Relaxed structures: Cd2SnSe4

In Cd2SnSe4, one Sn atom in 5 was replaced by Ti or Ge. All runs used one cell of 35 atoms, in which the atoms and the lattice relaxed.

Cd2SnSe4 (I-4), relaxed in LDA (VASP):
{"group": "I-4", "cell": {"a": 5.727, "c": 11.393}, "sites": [["Cd", "2a", 0, 0, 0], ["Cd", "2d", 0, 0.5, 0.75], ["Se", "8g", 0.2089, 0.722, 0.3603], ["Sn", "2b", 0, 0, 0.5]]}

Cd2SnSe4 (I-4), relaxed in r2SCAN+SOC (our DFT code):
{"group": "I-4", "cell": {"a": 5.862, "c": 11.818}, "sites": [["Cd", "2a", 0, 0, 0], ["Cd", "2d", 0, 0.5, 0.75], ["Se", "8g", 0.2155, 0.7342, 0.3664], ["Sn", "2b", 0, 0, 0.5]]}

Cd2SnSe4 (I-4), relaxed in TM (VASP):
{"group": "I-4", "cell": {"a": 5.817, "c": 11.563}, "sites": [["Cd", "2a", 0, 0, 0], ["Cd", "2d", 0, 0.5, 0.75], ["Se", "8g", 0.2091, 0.7277, 0.3628], ["Sn", "2b", 0, 0, 0.5]]}

Ti substituting for Sn in Cd2SnSe4 (I-4), 1 in 5, relaxed in HSE06 (our DFT code):
{"group": "I-4", "cell": {"a": 13.104, "c": 11.885}, "sites": [["Cd", "2a", 0, 0, 0], ["Cd", "2c", 0, 0.5, 0.25], ["Cd", "8g", 0.0997, 0.1993, 0.7498], ["Cd", "8g", 0.0998, 0.7003, 0.5038], ["Se", "8g", 0.0376, 0.8589, 0.3788], ["Se", "8g", 0.051, 0.3346, 0.1314], ["Se", "8g", 0.0523, 0.3669, 0.6334], ["Se", "8g", 0.0663, 0.8491, 0.8674], ["Se", "8g", 0.2332, 0.2532, 0.366], ["Sn", "8g", 0.0987, 0.7001, 0.0003], ["Ti", "2b", 0, 0, 0.5]]}

Ti substituting for Sn in Cd2SnSe4 (I-4), 1 in 5, relaxed in PBEsol (our DFT code):
{"group": "I-4", "cell": {"a": 12.909, "c": 11.539}, "sites": [["Cd", "2a", 0, 0, 0], ["Cd", "2c", 0, 0.5, 0.25], ["Cd", "8g", 0.0995, 0.1984, 0.7493], ["Cd", "8g", 0.1004, 0.7004, 0.5052], ["Se", "8g", 0.0319, 0.8556, 0.3748], ["Se", "8g", 0.0493, 0.3714, 0.6395], ["Se", "8g", 0.0551, 0.3301, 0.1367], ["Se", "8g", 0.0712, 0.8524, 0.8616], ["Se", "8g", 0.2284, 0.251, 0.3595], ["Sn", "8g", 0.0982, 0.7, 0.0003], ["Ti", "2b", 0, 0, 0.5]]}

Ti substituting for Sn in Cd2SnSe4 (I-4), 1 in 5, relaxed in r2SCAN (our DFT code):
{"group": "I-4", "cell": {"a": 13.085, "c": 11.788}, "sites": [["Cd", "2a", 0, 0, 0], ["Cd", "2c", 0, 0.5, 0.25], ["Cd", "8g", 0.0999, 0.7001, 0.5037], ["Cd", "8g", 0.1, 0.199, 0.7497], ["Se", "8g", 0.0361, 0.8577, 0.3776], ["Se", "8g", 0.0516, 0.3679, 0.6351], ["Se", "8g", 0.0517, 0.3333, 0.133], ["Se", "8g", 0.0674, 0.85, 0.8657], ["Se", "8g", 0.232, 0.2524, 0.3646], ["Sn", "8g", 0.0987, 0.7002, 0.0002], ["Ti", "2b", 0, 0, 0.5]]}

Ti substituting for Sn in Cd2SnSe4 (I-4), 1 in 5, relaxed in r2SCAN+SOC (our DFT code):
{"group": "I-4", "cell": {"a": 13.085, "c": 11.788}, "sites": [["Cd", "2a", 0, 0, 0], ["Cd", "2c", 0, 0.5, 0.25], ["Cd", "8g", 0.0999, 0.7, 0.5037], ["Cd", "8g", 0.1, 0.199, 0.7497], ["Se", "8g", 0.0362, 0.8577, 0.3776], ["Se", "8g", 0.0516, 0.3679, 0.635], ["Se", "8g", 0.0517, 0.3333, 0.133], ["Se", "8g", 0.0673, 0.85, 0.8657], ["Se", "8g", 0.2321, 0.2524, 0.3646], ["Sn", "8g", 0.0987, 0.7002, 0.0002], ["Ti", "2b", 0, 0, 0.5]]}

Ti substituting for Sn in Cd2SnSe4 (I-4), 1 in 5, relaxed in TM (VASP):
{"group": "I-4", "cell": {"a": 12.973, "c": 11.531}, "sites": [["Cd", "2a", 0, 0, 0], ["Cd", "2c", 0, 0.5, 0.25], ["Cd", "8g", 0.1, 0.6999, 0.5053], ["Cd", "8g", 0.1005, 0.1973, 0.7487], ["Se", "8g", 0.0299, 0.8549, 0.3744], ["Se", "8g", 0.0509, 0.3713, 0.6397], ["Se", "8g", 0.0536, 0.3296, 0.1361], ["Se", "8g", 0.0712, 0.852, 0.8611], ["Se", "8g", 0.2282, 0.2523, 0.3611], ["Sn", "8g", 0.0978, 0.7006, 0.9992], ["Ti", "2b", 0, 0, 0.5]]}

Ge substituting for Sn in Cd2SnSe4 (I-4), 1 in 5, relaxed in HSE06 (our DFT code):
{"group": "I-4", "cell": {"a": 13.069, "c": 11.865}, "sites": [["Cd", "2a", 0, 0, 0], ["Cd", "2c", 0, 0.5, 0.25], ["Cd", "8g", 0.0988, 0.1968, 0.7472], ["Cd", "8g", 0.1002, 0.7039, 0.5035], ["Ge", "2b", 0, 0, 0.5], ["Se", "8g", 0.0311, 0.8598, 0.377], ["Se", "8g", 0.0514, 0.3661, 0.6333], ["Se", "8g", 0.0524, 0.3347, 0.1314], ["Se", "8g", 0.0671, 0.8492, 0.8673], ["Se", "8g", 0.2339, 0.2547, 0.3647], ["Sn", "8g", 0.0979, 0.6996, 0.0002]]}

Ge substituting for Sn in Cd2SnSe4 (I-4), 1 in 5, relaxed in PBEsol (our DFT code):
{"group": "I-4", "cell": {"a": 12.888, "c": 11.528}, "sites": [["Cd", "2a", 0, 0, 0], ["Cd", "2c", 0, 0.5, 0.25], ["Cd", "8g", 0.0988, 0.1971, 0.7472], ["Cd", "8g", 0.1004, 0.7036, 0.503], ["Ge", "2b", 0, 0, 0.5], ["Se", "8g", 0.0268, 0.8569, 0.372], ["Se", "8g", 0.0481, 0.3707, 0.6386], ["Se", "8g", 0.0554, 0.3298, 0.1375], ["Se", "8g", 0.0716, 0.8522, 0.8617], ["Se", "8g", 0.2296, 0.2516, 0.3593], ["Sn", "8g", 0.0978, 0.6996, 0.0003]]}

Ge substituting for Sn in Cd2SnSe4 (I-4), 1 in 5, relaxed in r2SCAN (our DFT code):
{"group": "I-4", "cell": {"a": 13.05, "c": 11.774}, "sites": [["Cd", "2a", 0, 0, 0], ["Cd", "2c", 0, 0.5, 0.25], ["Cd", "8g", 0.0988, 0.1966, 0.747], ["Cd", "8g", 0.1003, 0.7039, 0.5033], ["Ge", "2b", 0, 0, 0.5], ["Se", "8g", 0.0297, 0.8592, 0.3757], ["Se", "8g", 0.0506, 0.3671, 0.6347], ["Se", "8g", 0.0531, 0.3334, 0.1332], ["Se", "8g", 0.0681, 0.8499, 0.8657], ["Se", "8g", 0.233, 0.254, 0.3633], ["Sn", "8g", 0.0978, 0.6996, 0.0002]]}

Ge substituting for Sn in Cd2SnSe4 (I-4), 1 in 5, relaxed in LDA (VASP):
{"group": "I-4", "cell": {"a": 12.761, "c": 11.357}, "sites": [["Cd", "2a", 0, 0, 0], ["Cd", "2c", 0, 0.5, 0.25], ["Cd", "8g", 0.0988, 0.1974, 0.7472], ["Cd", "8g", 0.1005, 0.7033, 0.5023], ["Ge", "2b", 0, 0, 0.5], ["Se", "8g", 0.0255, 0.8557, 0.3698], ["Se", "8g", 0.0468, 0.3721, 0.6402], ["Se", "8g", 0.0562, 0.3282, 0.1399], ["Se", "8g", 0.0729, 0.8533, 0.8598], ["Se", "8g", 0.2284, 0.2501, 0.3576], ["Sn", "8g", 0.0979, 0.6997, 0.0004]]}

Ge substituting for Sn in Cd2SnSe4 (I-4), 1 in 5, relaxed in r2SCAN+SOC (our DFT code):
{"group": "I-4", "cell": {"a": 13.049, "c": 11.774}, "sites": [["Cd", "2a", 0, 0, 0], ["Cd", "2c", 0, 0.5, 0.25], ["Cd", "8g", 0.0988, 0.1966, 0.747], ["Cd", "8g", 0.1003, 0.7039, 0.5032], ["Ge", "2b", 0, 0, 0.5], ["Se", "8g", 0.0298, 0.8591, 0.3757], ["Se", "8g", 0.0505, 0.3671, 0.6347], ["Se", "8g", 0.0531, 0.3335, 0.1332], ["Se", "8g", 0.0681, 0.85, 0.8657], ["Se", "8g", 0.233, 0.254, 0.3633], ["Sn", "8g", 0.0978, 0.6996, 0.0002]]}

Ge substituting for Sn in Cd2SnSe4 (I-4), 1 in 5, relaxed in TM (VASP):
{"group": "I-4", "cell": {"a": 12.955, "c": 11.509}, "sites": [["Cd", "2a", 0, 0, 0], ["Cd", "2c", 0, 0.5, 0.25], ["Cd", "8g", 0.0987, 0.1963, 0.7462], ["Cd", "8g", 0.1004, 0.7033, 0.5021], ["Ge", "2b", 0, 0, 0.5], ["Se", "8g", 0.0252, 0.8579, 0.3724], ["Se", "8g", 0.0492, 0.3707, 0.6379], ["Se", "8g", 0.0538, 0.3291, 0.1377], ["Se", "8g", 0.0719, 0.8513, 0.862], ["Se", "8g", 0.2301, 0.2524, 0.36], ["Sn", "8g", 0.0981, 0.6999, 0.0003]]}
